Relaxed surfaces of Sr2AgIn3 (Cm)

Miller indices refer to the conventional cell with roughly a = 11.7 Å, b = 5.0 Å, c = 8.0 Å, beta = 131.9°. A slab's termination, or an adsorbate's site, needn't be the most stable one. Unless it was free, the lattice is the bulk crystal's, which may come from another functional.

A (20-1) slab (3 Ag, 9 In and 6 Sr atoms), relaxed in r2SCAN with the first 6 atoms held:
18
Lattice="4.9427 0 0 -2.4714 5.9591 0 0 0 30.4987" pbc="T T F"
Sr 0 3.106 13.542
In 2.471 5.477 13.614
In 2.471 0.746 14.648
Ag 2.471 3.38 15.911
In 0 4.46 16.822
Sr 0 0.95 16.957
Sr 2.471 2.608 7.76
In 0 4.909 7.922
In 0 0.287 8.753
Ag 0 2.864 10.095
In 2.471 4.03 10.946
Sr 2.471 0.536 11.162
Sr 2.471 3.5 19.287
In 0 5.9 19.536
In 0 1.256 20.494
Ag 0 3.845 21.694
In 2.471 4.945 22.533
Sr 2.471 1.419 22.849

A (001) slab (3 Ag, 9 In and 6 Sr atoms), relaxed in r2SCAN with the first 6 atoms held:
18
Lattice="4.9427 0 0 -2.4714 5.8605 0 0 0 30.7986" pbc="T T F"
Sr 0 5.386 13.64
In 2.471 3.068 13.659
In 0 1.939 14.8
In 2.471 5.056 16.071
Ag 0 4.061 17.075
Sr 2.471 1.678 17.159
Sr 2.471 5.807 7.72
In 0 3.526 7.803
In 2.471 2.355 8.784
In 0 5.537 10.151
Ag 2.471 4.517 11.113
Sr 0 2.119 11.234
Sr 2.471 4.966 19.542
In 0 2.632 19.615
In 2.471 1.442 20.75
In 0 4.688 22.17
Ag 2.471 3.602 22.611
Sr 0 1.284 23.093

A (31-2) slab (5 Ag, 15 In and 10 Sr atoms), relaxed in r2SCAN with the first 8 atoms held:
30
Lattice="6.4512 0 0 -2.4077 9.1387 0 0 0 28.7355" pbc="T T F"
In -0.583 6.065 12.28
In 1.303 2.559 13.537
In 3.787 6.798 14.234
Sr 0.661 8.566 14.264
Sr 4.545 3.507 14.5
Ag 1.354 5.215 14.56
In -0.069 0.438 15.198
In -0.59 6.07 16.455
Sr 4.489 1.186 8.334
In 3.298 4.329 8.306
Sr -0.092 5.642 8.442
In -1.165 8.821 8.438
Ag 3.074 7.109 9.036
In 1.322 2.444 9.36
In 0.847 8.142 10.63
In 5.534 3.342 11.092
Sr 2.489 5.024 11.491
Sr 6.431 0.036 11.641
Ag 3.235 1.683 11.607
Sr 1.237 2.969 17.126
In 4.326 1.196 17.177
Sr 2.662 7.02 17.362
Ag -0.454 8.729 17.478
In 4.493 3.974 18.195
In 0.005 0.434 19.335
Ag 0.172 3.182 20.034
In 2.428 4.875 20.155
Sr -0.794 6.469 20.216
Sr 3.237 1.539 20.44
In 2.331 7.678 20.794

A (11-2) slab (5 Ag, 15 In and 10 Sr atoms), relaxed in r2SCAN with the first 8 atoms held:
30
Lattice="6.3603 0 0 2.4422 9.1932 0 0 0 28.7286" pbc="T T F"
In 1.867 1.194 12.2
Ag 3.742 4.844 13.585
Sr 5.484 7.949 14.239
In 6.227 0.528 14.26
In 3.699 2.162 14.54
Sr 6.946 3.867 14.522
In 2.388 6.911 15.143
Ag 1.822 1.368 16.528
Sr 2.43 1.528 8.346
Sr 6.859 6.056 8.275
In 3.821 7.534 8.335
Ag 5.719 2.874 8.603
In 5.531 0.087 8.87
In 3.747 4.781 9.212
Ag 5.749 8.38 10.584
In 1.437 3.805 10.752
Sr 4.868 2.275 11.456
In 5.626 5.694 11.572
Sr 2.5 7.231 11.624
Sr 3.62 4.448 17.13
In 6.797 6.225 17.285
Sr 5.035 0.405 17.404
In 4.257 7.88 17.568
In 6.83 3.404 18.136
Ag 2.343 7.097 19.47
In 4.68 2.596 20.112
Sr 1.481 0.982 20.333
In 2.335 4.447 20.352
Sr 5.524 5.979 20.538
In 7.019 8.954 20.767
